Relaxed structures: Y3AlN

In Y3AlN, one Al atom in 7 was replaced by Ga or Pb. All runs used one cell of 35 atoms, in which the atoms and the lattice relaxed.

Y3AlN (Pm-3m), relaxed in HSE06:
{"group": "Pm-3m", "cell": {"a": 4.76}, "sites": [["Al", "1a", 0, 0, 0], ["N", "1b", 0.5, 0.5, 0.5], ["Y", "3c", 0, 0.5, 0.5]]}

Y3AlN (Pm-3m), relaxed in HSEsol:
{"group": "Pm-3m", "cell": {"a": 4.725}, "sites": [["Al", "1a", 0, 0, 0], ["N", "1b", 0.5, 0.5, 0.5], ["Y", "3c", 0, 0.5, 0.5]]}

Ga substituting for Al in Y3AlN (Pm-3m), 1 in 7, relaxed in r2SCAN:
{"group": "R-3", "cell": {"a": 17.826, "c": 8.253}, "sites": [["Al", "18f", 0.0476, 0.238, 0.6666], ["Ga", "3a", 0, 0, 0], ["N", "3b", 0, 0, 0.5], ["N", "18f", 0.0476, 0.2378, 0.1665], ["Y", "9e", 0, 0.5, 0], ["Y", "18f", 0.0238, 0.6189, 0.3337], ["Y", "18f", 0.0238, 0.1189, 0.3331], ["Y", "18f", 0.0713, 0.8574, 0]]}

Ga substituting for Al in Y3AlN (Pm-3m), 1 in 7, relaxed in PBEsol:
{"group": "R-3", "cell": {"a": 17.663, "c": 8.177}, "sites": [["Al", "18f", 0.0476, 0.2381, 0.6666], ["Ga", "3a", 0, 0, 0], ["N", "3b", 0, 0, 0.5], ["N", "18f", 0.0476, 0.2379, 0.1666], ["Y", "9e", 0, 0.5, 0], ["Y", "18f", 0.0237, 0.6188, 0.3337], ["Y", "18f", 0.0238, 0.1188, 0.3329], ["Y", "18f", 0.0712, 0.8575, 0.0001]]}

Ga substituting for Al in Y3AlN (Pm-3m), 1 in 7, relaxed in HSE06:
{"group": "R-3", "cell": {"a": 17.795, "c": 8.238}, "sites": [["Al", "18f", 0.0476, 0.238, 0.6667], ["Ga", "3a", 0, 0, 0], ["N", "3b", 0, 0, 0.5], ["N", "18f", 0.0476, 0.2379, 0.1665], ["Y", "9e", 0, 0.5, 0], ["Y", "18f", 0.0238, 0.6189, 0.3336], ["Y", "18f", 0.0238, 0.1189, 0.3331], ["Y", "18f", 0.0713, 0.8574, 0]]}

Pb substituting for Al in Y3AlN (Pm-3m), 1 in 7, relaxed in r2SCAN:
{"group": "R-3", "cell": {"a": 17.861, "c": 8.269}, "sites": [["Al", "18f", 0.0476, 0.2379, 0.6673], ["N", "3b", 0, 0, 0.5], ["N", "18f", 0.0476, 0.238, 0.1666], ["Pb", "3a", 0, 0, 0], ["Y", "9e", 0, 0.5, 0], ["Y", "18f", 0.0241, 0.6194, 0.3321], ["Y", "18f", 0.0246, 0.1204, 0.3365], ["Y", "18f", 0.0726, 0.8556, 0.999]]}

Pb substituting for Al in Y3AlN (Pm-3m), 1 in 7, relaxed in PBEsol:
{"group": "R-3", "cell": {"a": 17.696, "c": 8.192}, "sites": [["Al", "18f", 0.0476, 0.2379, 0.6673], ["N", "3b", 0, 0, 0.5], ["N", "18f", 0.0476, 0.238, 0.1666], ["Pb", "3a", 0, 0, 0], ["Y", "9e", 0, 0.5, 0], ["Y", "18f", 0.0241, 0.6195, 0.3322], ["Y", "18f", 0.0245, 0.1202, 0.3361], ["Y", "18f", 0.0725, 0.8558, 0.9992]]}

Pb substituting for Al in Y3AlN (Pm-3m), 1 in 7, relaxed in HSE06:
{"group": "R-3", "cell": {"a": 17.826, "c": 8.253}, "sites": [["Al", "18f", 0.0476, 0.2379, 0.6673], ["N", "3b", 0, 0, 0.5], ["N", "18f", 0.0476, 0.238, 0.1666], ["Pb", "3a", 0, 0, 0], ["Y", "9e", 0, 0.5, 0], ["Y", "18f", 0.0241, 0.6194, 0.3322], ["Y", "18f", 0.0245, 0.1203, 0.3363], ["Y", "18f", 0.0725, 0.8557, 0.9991]]}

Pb substituting for Al in Y3AlN (Pm-3m), 1 in 7, relaxed in HSEsol:
{"group": "R-3", "cell": {"a": 17.692, "c": 8.191}, "sites": [["Al", "18f", 0.0476, 0.2379, 0.6673], ["N", "3b", 0, 0, 0.5], ["N", "18f", 0.0476, 0.238, 0.1666], ["Pb", "3a", 0, 0, 0], ["Y", "9e", 0, 0.5, 0], ["Y", "18f", 0.0241, 0.6194, 0.3323], ["Y", "18f", 0.0245, 0.1202, 0.3361], ["Y", "18f", 0.0724, 0.8558, 0.9992]]}
